Relaxed structures from a DFT study of the Σ89 (850)[001] symmetric tilt grain boundary in fcc Rh

They can include metastable forms and reference structures, such as a clean host or a free molecule. Learned potentials proposed many of the starting structures, and made any amorphous part.

The cleaved cell (Rh146, net moment 8 μB), relaxed in r2SCAN:
146
Lattice="3.8006 0 0 -1.9003 17.9275 0 0 0 43.0821" pbc="T T F"
Rh 2.851 7.27 6.416
Rh 0.951 11.447 6.807
Rh 2.851 4.676 7.011
Rh 0.951 8.843 7.335
Rh 2.851 2.057 7.604
Rh -0.95 13.038 7.741
Rh 0.951 6.238 7.876
Rh -0.95 10.439 8.24
Rh 0.951 17.347 8.181
Rh 0.951 3.622 8.483
Rh 0.951 14.699 8.67
Rh 2.851 7.859 8.927
Rh 0.951 1.005 9.059
Rh 0.951 12.102 9.28
Rh 2.851 5.247 9.543
Rh -0.95 16.327 9.629
Rh 0.951 9.483 9.915
Rh 2.851 2.633 10.135
Rh -0.95 13.734 10.28
Rh 0.951 6.866 10.543
Rh 2.851 0.029 10.711
Rh -0.95 11.091 10.884
Rh 0.951 4.249 11.153
Rh 0.951 15.332 11.252
Rh 2.851 8.462 11.513
Rh 0.951 1.628 11.748
Rh 0.951 12.701 11.869
Rh 2.851 5.845 12.143
Rh -0.95 16.935 12.298
Rh 0.951 10.067 12.498
Rh 2.851 3.227 12.73
Rh -0.95 14.302 12.869
Rh 0.951 7.453 13.152
Rh 2.851 0.617 13.326
Rh -0.95 11.68 13.492
Rh 0.951 4.838 13.759
Rh 0.951 15.911 13.864
Rh -0.95 9.058 14.11
Rh 0.951 2.231 14.367
Rh 0.951 13.295 14.499
Rh 2.851 6.451 14.793
Rh -0.95 17.535 14.911
Rh 0.951 10.662 15.099
Rh 2.851 3.839 15.368
Rh -0.95 14.903 15.452
Rh 0.951 8.052 15.755
Rh 2.851 1.237 15.982
Rh -0.95 12.278 16.114
Rh 0.951 5.444 16.389
Rh 0.951 16.524 16.472
Rh -0.95 9.643 16.695
Rh 0.951 2.834 17.014
Rh 0.951 13.895 17.088
Rh 2.851 7.072 17.439
Rh 0.951 0.227 17.554
Rh 0.951 11.274 17.684
Rh 2.851 4.427 17.994
Rh -0.95 15.476 18.019
Rh 0.951 8.676 18.441
Rh 2.851 1.832 18.667
Rh -0.95 12.9 18.735
Rh 0.951 6.123 19.028
Rh 0.951 17.115 19.049
Rh -0.95 10.286 19.19
Rh 0.951 3.407 19.742
Rh 0.951 14.463 19.755
Rh 0.951 0.84 20.283
Rh 0.951 11.926 20.3
Rh 2.851 5.1 20.438
Rh 2.851 7.873 20.377
Rh -0.95 16.104 20.443
Rh 2.851 2.341 21.647
Rh -0.95 10.706 21.563
Rh -0.95 13.454 21.613
Rh 0.951 17.479 21.643
Rh 0.951 6.421 21.688
Rh 0.951 8.998 22.2
Rh 2.851 4.811 22.835
Rh -0.95 15.93 22.801
Rh 0.951 11.723 22.95
Rh 0.951 0.696 23.049
Rh 2.851 7.441 23.256
Rh 0.951 14.292 23.504
Rh 0.951 3.217 23.617
Rh -0.95 10.038 23.973
Rh 0.951 16.94 24.221
Rh 0.951 5.827 24.336
Rh -0.95 12.697 24.507
Rh 2.851 1.634 24.681
Rh 0.951 8.454 24.911
Rh -0.95 15.277 25.24
Rh 2.851 4.205 25.351
Rh 0.951 11.063 25.563
Rh 0.951 0.017 25.731
Rh 2.851 6.837 25.907
Rh 0.951 13.685 26.176
Rh 0.951 2.614 26.315
Rh -0.95 9.452 26.572
Rh 0.951 16.312 26.803
Rh 0.951 5.224 26.947
Rh -0.95 12.074 27.14
Rh 2.851 1.011 27.347
Rh 0.951 7.852 27.53
Rh -0.95 14.689 27.81
Rh 2.851 3.619 27.961
Rh 0.951 10.455 28.184
Rh -0.95 17.325 28.361
Rh 2.851 6.236 28.548
Rh 0.951 13.081 28.776
Rh 0.951 2.019 28.937
Rh 2.851 8.848 29.184
Rh 0.951 15.703 29.394
Rh 0.951 4.625 29.575
Rh -0.95 11.47 29.786
Rh 2.851 0.404 29.962
Rh 0.951 7.246 30.166
Rh -0.95 14.084 30.416
Rh 2.851 3.02 30.563
Rh 0.951 9.861 30.79
Rh -0.95 16.717 30.991
Rh 2.851 5.649 31.176
Rh 0.951 12.482 31.377
Rh 0.951 1.423 31.576
Rh 2.851 8.271 31.78
Rh 0.951 15.11 31.981
Rh 0.951 4.047 32.191
Rh -0.95 10.886 32.392
Rh 0.951 17.738 32.569
Rh 0.951 6.662 32.776
Rh -0.95 13.488 32.999
Rh 2.851 2.441 33.158
Rh 0.951 9.242 33.455
Rh -0.95 16.112 33.576
Rh 2.851 5.026 33.828
Rh 0.951 11.858 34.058
Rh 0.951 0.817 34.169
Rh 2.851 7.635 34.367
Rh 0.951 14.489 34.648
Rh 0.951 3.414 34.775
Rh -0.95 10.269 34.911
Rh 0.951 17.105 35.232
Rh 0.951 6.021 35.273
Rh -0.95 12.907 35.52
Rh 2.851 1.784 35.706
Rh -0.95 15.541 36.108
Rh 0.951 0.228 36.666
